Relaxed structures: Ho on CdS(10-10)

The contact is strained to fit the semiconductor's face, in one or more orientations, and the learned potential PET-MAD chose the terminations. DFT then relaxed each cell, with the semiconductor's middle held.

A periodic cell with two interfaces (Cd43Ho48S49), relaxed in r2SCAN:
140
Lattice="0 6.7775 0 -12.511 0 0 0.8093 2.2345 43.7049" pbc="T T T"
S -8.341 0.837 0.602
S -4.17 0.837 0.602
S 0 0.837 0.602
Cd -8.341 3.392 0.602
Cd -4.17 3.392 0.602
Cd 0 3.392 0.602
S -8.341 4.226 3.01
S -4.17 4.226 3.01
S 0 4.226 3.01
Cd -8.341 6.781 3.01
Cd -4.17 6.781 3.01
Cd 0 6.781 3.01
S -10.426 0.837 4.214
S -6.255 0.837 4.214
S -2.085 0.837 4.214
Cd -10.426 3.392 4.214
Cd -6.255 3.392 4.214
Cd -2.085 3.392 4.214
Cd -2.183 6.605 6.518
S -6.421 4.256 6.585
Cd -10.418 6.707 6.57
Cd -6.195 6.765 6.615
S -2.102 4.071 6.651
S -10.477 4.199 6.719
S -8.318 0.98 7.566
S -4.087 0.939 7.942
Cd -4.392 3.719 7.928
S -0.103 0.519 7.961
Cd -8.432 3.618 8.355
Cd -0.075 4.487 8.423
Ho -2 1.917 9.289
Cd -11.058 2.291 9.528
Ho -8.479 7.233 10.084
Cd -3.854 4.806 10.38
Cd -5.346 0.578 10.532
Cd -6.65 4.432 10.488
S -10.583 5.862 10.944
S -1.848 6.678 11.074
S -2.477 3.046 11.727
Ho -9.245 3.623 11.76
Ho -0.299 4.66 11.754
S -7.885 1.47 12.608
S -11.523 2.483 12.775
Ho -5.044 2.74 12.907
Cd -3.772 6.194 13.04
Ho -6.711 5.922 13.23
Ho -10.161 6.967 13.365
Ho -1.37 1.341 13.52
S -8.939 4.65 14.187
S 0.073 5.872 14.188
S -3.269 2.698 14.981
Ho -7.855 2.305 15.242
Ho -11.281 3.643 15.251
Ho -2.075 5.111 15.591
Ho -4.792 7.275 15.741
Ho -5.094 3.874 16.646
Ho -8.19 5.766 16.558
Ho -11.53 7.005 16.643
Ho -1.785 1.924 17.102
Ho -9.773 2.873 18.422
Ho -6.517 1.311 18.624
Ho -0.331 4.59 18.639
Ho -3.475 6.151 18.843
Ho -6.684 4.658 19.694
Ho -9.748 6.326 19.7
Ho -3.492 2.833 19.892
Ho -0.345 1.098 20.07
Ho -11.215 3.84 21.457
Ho -8.271 1.983 21.555
Ho -5.142 7.178 21.816
Ho -1.827 5.249 22.043
Ho -5.247 3.78 22.632
Ho -8.217 5.315 22.737
Ho -2.02 1.901 23.069
Ho -11.168 7.146 23.076
S -3.578 6.311 23.897
Ho -11.591 3.776 24.669
Ho -8.167 2.515 24.921
S -0.236 1.339 25.017
Ho -4.826 1.59 25.259
Ho -5.763 5.175 25.709
Ho -9.079 5.932 25.806
Ho -1.679 6.016 25.875
Cd -1.917 2.984 26.22
S -9.916 3.452 26.83
S -6.372 2.914 26.953
Ho -11.418 8 27.25
Cd -4.093 6.674 27.752
Ho -3.979 3.298 28.381
Ho -11.724 4.661 28.434
Ho -7.089 7.481 28.352
S -9.633 6.433 28.484
Ho -7.965 4.104 28.755
Cd -1.179 2.365 29.296
Ho -2.052 6.171 29.863
S -5.848 2.487 30.12
Cd -5.15 5.418 30.222
Ho -10.48 7.733 30.778
S 0.312 5.692 31.134
Cd -9.891 4.182 31.171
Cd -7.665 6.215 31.204
Ho -3.49 2.566 31.819
Ho -7.474 2.446 32.161
S -3.124 6.727 32.314
S -9.985 2.279 33.166
S -1.452 3.159 33.427
Ho -1.053 5.675 33.409
Cd -5.889 5.961 33.363
Cd -9.085 6.059 33.49
S -5.403 3.205 33.591
Cd -9.68 2.185 35.791
Cd -1.334 2.318 35.818
Cd -5.452 2.229 35.949
S -9.594 6.406 35.949
S -5.404 6.471 35.881
S -1.207 6.513 35.902
S -11.724 3.046 37.039
S -7.609 3.051 37.034
S -3.365 3.097 37.11
Cd -11.669 5.581 37.139
Cd -7.459 5.609 37.103
Cd -3.348 5.644 37.084
Cd -11.702 2.238 39.491
Cd -7.531 2.238 39.491
Cd -3.361 2.238 39.491
S -11.702 6.461 39.491
S -7.531 6.461 39.491
S -3.361 6.461 39.491
S -9.617 3.072 40.695
S -5.446 3.072 40.695
S -1.276 3.072 40.695
Cd -9.617 5.626 40.695
Cd -5.446 5.626 40.695
Cd -1.276 5.626 40.695
Cd -9.617 2.238 43.103
Cd -5.446 2.238 43.103
Cd -1.276 2.238 43.103
S -9.617 6.461 43.103
S -5.446 6.461 43.103
S -1.276 6.461 43.103
